Relaxed structures: I4/mmm NbGa3(112) on P63mc AlN(11-20)

1 cell of NbGa3(112) on 1 of AlN(11-20), with [11-1] along [0001]; the film is strained by +0.5% and −2.5% in the plane and +0.9% along its normal. The learned potential PET-MAD placed the film on the substrate, for up to three pairs of terminations. DFT then relaxed up to 6 Å on each side of the interface, with the rest of the substrate held and the rest of the film rigid, and the same atoms of each slab alone.

The interface (24 Al, 18 Ga, 24 N and 6 Nb atoms), relaxed in r2SCAN+rVV10:
72
Lattice="4.9718 0 0 0 5.3721 0 0 0 44.8" pbc="T T F"
N 3.107 0.896 6.902
N 0.623 4.478 6.903
Al 4.869 0.734 7.074
Al 2.385 4.64 7.071
N 0.591 1.79 8.423
Al 2.488 1.804 8.386
Al 0.001 3.568 8.385
N 3.077 3.582 8.421
N 3.063 0.905 9.979
Al 4.963 0.891 9.998
N 0.577 4.468 9.978
Al 2.478 4.482 9.997
N 0.582 1.79 11.531
Al 2.478 1.794 11.533
N 3.068 3.582 11.53
Al 4.963 3.579 11.533
N 3.066 0.895 13.079
Al 4.963 0.895 13.079
N 0.58 4.477 13.079
Al 2.478 4.477 13.079
N 0.58 1.791 14.63
Al 2.478 1.791 14.63
N 3.066 3.581 14.63
Al 4.963 3.581 14.63
N 3.066 0.895 16.181
Al 4.963 0.895 16.181
N 0.58 4.477 16.181
Al 2.478 4.477 16.181
N 0.58 1.791 17.732
Al 2.478 1.791 17.732
N 3.066 3.581 17.732
Al 4.963 3.581 17.732
N 3.067 0.895 19.283
Al 4.965 0.896 19.287
N 0.582 4.478 19.279
Al 2.479 4.476 19.288
N 0.581 1.792 20.835
Al 2.477 1.79 20.833
N 3.068 3.581 20.84
Al 4.965 3.582 20.827
N 3.08 0.877 22.381
Al 4.966 0.899 22.407
N 0.599 4.5 22.366
Al 2.481 4.477 22.411
Al 4.952 3.544 23.831
N 0.614 1.839 23.865
Al 2.444 1.817 23.853
N 3.115 3.549 23.891
Ga 3.12 3.361 25.99
Ga 0.688 4.622 26.031
Ga 3.184 0.701 26.171
Nb 0.695 1.902 26.162
Ga 4.558 0.629 28.422
Ga 2.131 1.957 28.392
Ga 4.551 3.328 28.391
Nb 2.055 4.642 28.374
Ga 0.908 0.638 30.722
Nb 3.399 1.97 30.724
Ga 0.909 3.307 30.71
Ga 3.391 4.656 30.697
Ga 2.263 0.625 33.009
Ga 4.748 1.974 33.01
Ga 2.262 3.323 33.011
Nb 4.748 4.66 33.01
Ga 3.616 0.653 35.327
Nb 1.149 1.971 35.31
Ga 3.617 3.283 35.331
Ga 1.061 4.655 35.297
Nb 2.486 4.657 37.46
Ga 0.024 0.579 37.622
Ga 0.023 3.37 37.63
Ga 2.494 1.968 37.963

The strained slab of I4/mmm NbGa3(112) alone (18 Ga and 6 Nb atoms), relaxed in r2SCAN+rVV10:
24
Lattice="4.9718 0 0 0 5.3721 0 0 0 25.6" pbc="T T F"
Ga 0.81 4.671 6.721
Ga 3.254 0.691 7.026
Ga 3.254 3.279 7.026
Nb 0.801 1.985 7.165
Ga 4.635 0.624 9.322
Ga 2.226 1.985 9.337
Ga 4.635 3.347 9.322
Nb 2.124 4.671 9.333
Ga 0.994 0.649 11.636
Ga 0.994 3.323 11.636
Ga 3.491 4.672 11.613
Nb 3.479 1.986 11.673
Ga 2.342 0.638 13.94
Ga 4.828 1.986 13.94
Ga 2.341 3.335 13.941
Nb 4.828 4.673 13.94
Nb 1.229 1.983 16.241
Ga 1.14 4.668 16.228
Ga 3.695 0.666 16.258
Ga 3.696 3.296 16.262
Nb 2.565 4.67 18.39
Ga 0.103 0.592 18.552
Ga 0.102 3.383 18.56
Ga 2.574 1.981 18.894
